Relaxed structures: Cmce Ga(001) on F-43m GaP(110)

5 cells of Ga(001) on 4 of GaP(110), with [3-10] along [1-10]; the film is strained by +0.5% and −1.6% in the plane and +0.9% along its normal. The learned potential PET-MAD placed the film on the substrate, for up to three pairs of terminations. DFT then relaxed up to 6 Å on each side of the interface, with the rest of the substrate held and the rest of the film rigid, and the same atoms of each slab alone.

The interface (Ga100P40), relaxed in r2SCAN+rVV10:
140
Lattice="-7.6854 0 0 -3.8427 -10.8689 0 0 0 44.8" pbc="T T F"
P -7.692 -9.667 6.8
P -3.849 -9.667 6.8
P -7.692 -4.232 6.8
P -3.849 -4.232 6.8
Ga -9.613 -8.53 7.4
Ga -5.77 -8.53 7.4
Ga -5.77 -3.096 7.4
Ga -1.927 -3.096 7.4
Ga -7.686 -5.433 8.849
Ga -3.843 -5.433 8.849
Ga -3.843 0.001 8.849
Ga 0 0.001 8.849
P -9.609 -6.791 8.935
P -5.766 -6.791 8.935
P -5.766 -1.357 8.935
P -1.924 -1.357 8.935
P -7.686 -9.533 10.826
P -3.843 -9.533 10.826
P -7.686 -4.099 10.826
P -3.843 -4.099 10.826
Ga -9.606 -8.165 10.864
Ga -5.763 -8.165 10.864
Ga -5.763 -2.731 10.864
Ga -1.92 -2.731 10.864
P -9.607 -6.793 12.762
P -5.764 -6.793 12.762
Ga -7.685 -5.434 12.762
Ga -3.843 -5.434 12.762
P -5.764 -1.359 12.762
P -1.921 -1.359 12.762
Ga -3.843 0 12.762
Ga 0 0 12.762
P -7.685 -9.51 14.684
P -3.843 -9.51 14.684
Ga -9.607 -8.152 14.684
Ga -5.764 -8.152 14.684
P -7.685 -4.076 14.684
P -3.843 -4.076 14.684
Ga -5.764 -2.717 14.684
Ga -1.921 -2.717 14.684
P -9.607 -6.793 16.605
P -5.764 -6.793 16.605
Ga -7.685 -5.434 16.605
Ga -3.843 -5.434 16.605
P -5.764 -1.359 16.605
P -1.921 -1.359 16.605
Ga -3.843 0 16.605
Ga 0 0 16.605
P -7.685 -9.51 18.526
P -3.843 -9.51 18.526
Ga -9.607 -8.152 18.526
Ga -5.764 -8.152 18.526
P -7.685 -4.076 18.526
P -3.843 -4.076 18.526
Ga -5.764 -2.717 18.526
Ga -1.921 -2.717 18.526
Ga -3.834 -5.478 20.402
P -5.781 -1.309 20.399
P -1.909 -1.327 20.444
Ga -7.686 -10.85 20.456
Ga -3.844 -10.821 20.486
P -9.604 -6.813 20.452
P -5.757 -6.828 20.477
Ga -7.686 -5.448 20.474
P -3.842 -4.004 22.2
Ga -5.788 -2.735 22.224
P -7.712 -9.469 22.383
Ga -5.73 -8.193 22.424
Ga -9.639 -8.116 22.418
P -7.682 -4.092 22.406
Ga -1.895 -2.695 22.353
P -3.793 -9.569 22.515
Ga -3.956 -5.248 24.144
P -9.687 -6.562 24.22
Ga -3.921 -0.06 24.197
P -5.766 -6.767 24.296
P -5.669 -1.668 24.268
P -1.909 -1.292 24.26
Ga -7.668 -5.323 24.476
Ga -7.524 -0.161 24.46
Ga -4.581 -3.309 25.792
Ga -5.206 -7.897 26.305
Ga -2.057 -2.379 26.342
Ga -8.809 -10.198 26.394
Ga -9.919 -6.965 26.519
Ga -7.879 -4.025 26.655
Ga -3.869 -9.987 26.755
Ga -7.749 -7.955 27.191
Ga -4.368 -5.57 27.247
Ga -4.183 -1.407 27.486
Ga -6.148 -2.832 28.25
Ga -1.949 -0.435 28.282
Ga -2.193 -4.834 28.387
Ga -9.875 -9.152 28.577
Ga -5.995 -6.937 28.704
Ga -7.4 -4.982 29.173
Ga -7.196 -0.709 29.174
Ga -7.253 -9.498 29.305
Ga -3.395 -7.144 29.399
Ga -3.45 -2.904 29.41
Ga -5.399 -3.98 30.735
Ga -1.468 -1.748 30.728
Ga -9.2 -10.506 30.808
Ga -5.343 -8.316 30.836
Ga -9.166 -6.117 30.805
Ga -4.143 -10.324 31.572
Ga -7.986 -8.15 31.572
Ga -4.143 -5.976 31.572
Ga -7.986 -3.802 31.572
Ga -4.143 -1.629 31.572
Ga -9.908 -9.238 33.083
Ga -6.065 -7.064 33.083
Ga -2.222 -4.891 33.083
Ga -6.065 -2.717 33.083
Ga -2.222 -0.543 33.083
Ga -7.263 -9.384 33.796
Ga -3.42 -7.211 33.796
Ga -7.263 -5.037 33.796
Ga -3.42 -2.863 33.796
Ga -7.263 -0.689 33.796
Ga -9.211 -10.316 35.459
Ga -5.369 -8.142 35.459
Ga -9.211 -5.969 35.459
Ga -5.369 -3.795 35.459
Ga -1.526 -1.621 35.459
Ga -4.11 -10.2 35.993
Ga -7.953 -8.027 35.993
Ga -4.11 -5.853 35.993
Ga -7.953 -3.679 35.993
Ga -4.11 -1.506 35.993
Ga -10.205 -9.764 38.031
Ga -7.74 -9.842 37.997
Ga -3.897 -7.668 37.997
Ga -6.362 -7.59 38.031
Ga -7.74 -5.495 37.997
Ga -2.519 -5.416 38.031
Ga -3.897 -3.321 37.997
Ga -6.362 -3.242 38.031
Ga -7.74 -1.147 37.997
Ga -2.52 -1.068 38.031

The strained slab of Cmce Ga(001) alone (Ga60), relaxed in r2SCAN+rVV10:
60
Lattice="-7.6854 0 0 -3.8427 -10.8689 0 0 0 25.6" pbc="T T F"
Ga -4.413 -10.852 7.106
Ga -8.257 -8.68 7.105
Ga -5.779 -8.725 7.096
Ga -9.621 -6.552 7.094
Ga -4.414 -6.505 7.106
Ga -5.779 -4.378 7.095
Ga -8.257 -4.332 7.105
Ga -4.414 -2.159 7.105
Ga -1.936 -2.204 7.096
Ga -5.778 -0.031 7.094
Ga -9.899 -9.036 9.098
Ga -6.056 -6.862 9.1
Ga -2.214 -4.689 9.098
Ga -6.055 -2.514 9.099
Ga -2.213 -0.34 9.099
Ga -7.293 -9.147 9.673
Ga -3.45 -6.974 9.674
Ga -7.293 -4.8 9.673
Ga -3.45 -2.626 9.674
Ga -7.292 -0.453 9.674
Ga -9.169 -10.428 11.279
Ga -5.327 -8.255 11.28
Ga -9.169 -6.081 11.28
Ga -5.327 -3.907 11.28
Ga -1.484 -1.734 11.28
Ga -4.136 -10.269 12.044
Ga -7.979 -8.095 12.044
Ga -4.136 -5.921 12.044
Ga -7.979 -3.748 12.044
Ga -4.136 -1.574 12.044
Ga -9.901 -9.184 13.554
Ga -6.059 -7.01 13.554
Ga -2.216 -4.836 13.554
Ga -6.059 -2.662 13.554
Ga -2.216 -0.488 13.554
Ga -7.257 -9.33 14.267
Ga -3.414 -7.156 14.267
Ga -7.257 -4.982 14.267
Ga -3.414 -2.808 14.267
Ga -7.257 -0.634 14.267
Ga -9.205 -10.261 15.93
Ga -5.362 -8.088 15.93
Ga -9.205 -5.914 15.93
Ga -5.362 -3.74 15.93
Ga -1.52 -1.566 15.93
Ga -4.103 -10.146 16.464
Ga -7.946 -7.972 16.464
Ga -4.103 -5.798 16.464
Ga -7.946 -3.624 16.464
Ga -4.103 -1.451 16.464
Ga -7.734 -9.788 18.468
Ga -10.199 -9.709 18.502
Ga -3.891 -7.614 18.468
Ga -6.356 -7.535 18.502
Ga -7.734 -5.44 18.468
Ga -2.513 -5.361 18.502
Ga -3.891 -3.266 18.468
Ga -6.356 -3.187 18.502
Ga -7.734 -1.092 18.468
Ga -2.513 -1.014 18.502
